Relaxed structures: Pnma IrGe(011) on P21/m HfSe3(001)

1 cell of IrGe(011) on 2 of HfSe3(001), with [100] along [100]; the film is strained by +3.5% and −3.3% in the plane and +0.3% along its normal. The learned potential PET-MAD placed the film on the substrate, for up to three pairs of terminations. DFT then relaxed up to 6 Å on each side of the interface, with the rest of the substrate held and the rest of the film rigid, and the same atoms of each slab alone.

The interface (16 Ge, 12 Hf, 16 Ir and 36 Se atoms), relaxed in r2SCAN+rVV10:
80
Lattice="0 5.3766 0 -7.4461 0 0 0 0 51.84" pbc="T T F"
Se -6.514 5.163 6.738
Se -2.791 5.163 6.738
Se -6.521 2.143 6.759
Se -2.799 2.143 6.759
Hf -4.657 0.96 8.36
Hf -0.933 0.96 8.36
Se -4.654 3.65 9.349
Se -0.931 3.65 9.349
Se -6.516 0.956 10.329
Se -2.793 0.956 10.329
Hf -6.515 3.645 11.316
Hf -2.792 3.645 11.316
Se -4.654 2.452 12.914
Se -0.931 2.452 12.914
Se -4.654 4.816 12.946
Se -0.931 4.816 12.946
Se -6.515 1.014 16.157
Se -2.792 1.014 16.157
Se -6.515 3.378 16.189
Se -2.792 3.378 16.189
Hf -4.654 2.184 17.787
Hf -0.931 2.184 17.787
Se -4.654 4.875 18.765
Se -0.931 4.875 18.765
Se -6.515 2.185 19.753
Se -2.792 2.185 19.753
Hf -6.515 4.876 20.732
Hf -2.792 4.876 20.732
Se -4.654 3.683 22.329
Se -0.931 3.683 22.329
Se -4.654 0.67 22.361
Se -0.931 0.67 22.361
Se -6.515 2.244 25.572
Se -2.792 2.244 25.572
Se -6.515 4.609 25.604
Se -2.792 4.609 25.604
Hf -4.654 3.415 27.202
Hf -0.931 3.415 27.202
Se -4.649 0.723 28.224
Se -0.927 0.717 28.224
Se -6.512 3.395 29.157
Se -2.792 3.394 29.157
Hf -6.509 0.717 30.215
Hf -2.787 0.716 30.219
Se -0.927 4.585 31.628
Se -4.649 4.663 31.652
Se -0.916 1.919 31.796
Se -4.642 2.011 31.758
Ge -4.676 0.07 34.069
Ge -0.947 4.783 34.113
Ir -6.792 1.136 34.897
Ir -3.077 3.734 34.927
Ir -2.561 1.075 35.039
Ir -6.274 3.792 35.07
Ge -4.678 2.117 35.917
Ge -0.957 2.738 35.91
Ge -2.878 4.902 37.014
Ge -6.596 5.37 37.01
Ir -1.212 1.101 37.94
Ir -4.935 3.773 37.937
Ir -4.552 1.087 38.169
Ir -0.825 3.787 38.151
Ge -6.621 2.164 39.07
Ge -2.894 2.717 39.063
Ge -1.034 0.047 40.151
Ge -4.756 4.819 40.16
Ir -3.11 1.083 41.019
Ir -6.836 3.786 41.027
Ir -6.44 1.092 41.276
Ir -2.716 3.772 41.274
Ge -1.057 2.188 42.176
Ge -4.778 2.674 42.178
Ge -2.921 0.039 43.269
Ge -6.643 4.833 43.276
Ir -5.035 1.117 44.181
Ir -1.315 3.748 44.177
Ir -0.823 1.043 44.32
Ir -4.537 3.819 44.319
Ge -2.937 2.082 45.058
Ge -6.665 2.776 45.055

The strained slab of Pnma IrGe(011) alone (16 Ge and 16 Ir atoms), relaxed in r2SCAN+rVV10:
32
Lattice="0 5.3766 0 -7.4461 0 0 0 0 24" pbc="T T F"
Ge -4.553 0.053 6.597
Ge -0.83 4.744 6.597
Ir -6.667 1.095 7.27
Ir -2.944 3.701 7.27
Ir -2.448 1.034 7.461
Ir -6.171 3.761 7.46
Ge -4.555 2.124 8.323
Ge -0.832 2.673 8.319
Ge -2.775 4.818 9.428
Ge -6.496 5.355 9.428
Ir -1.133 1.051 10.339
Ir -4.856 3.746 10.344
Ir -4.432 1.061 10.558
Ir -0.707 3.735 10.554
Ge -6.512 2.101 11.456
Ge -2.788 2.697 11.452
Ge -0.882 0.011 12.549
Ge -4.605 4.783 12.558
Ir -2.959 1.046 13.417
Ir -6.684 3.749 13.425
Ir -6.289 1.055 13.674
Ir -2.565 3.736 13.672
Ge -0.906 2.152 14.574
Ge -4.627 2.637 14.576
Ge -2.77 0.002 15.667
Ge -6.492 4.797 15.674
Ir -4.884 1.081 16.579
Ir -1.164 3.712 16.575
Ir -0.672 1.007 16.718
Ir -4.386 3.782 16.717
Ge -2.786 2.046 17.456
Ge -6.513 2.74 17.453
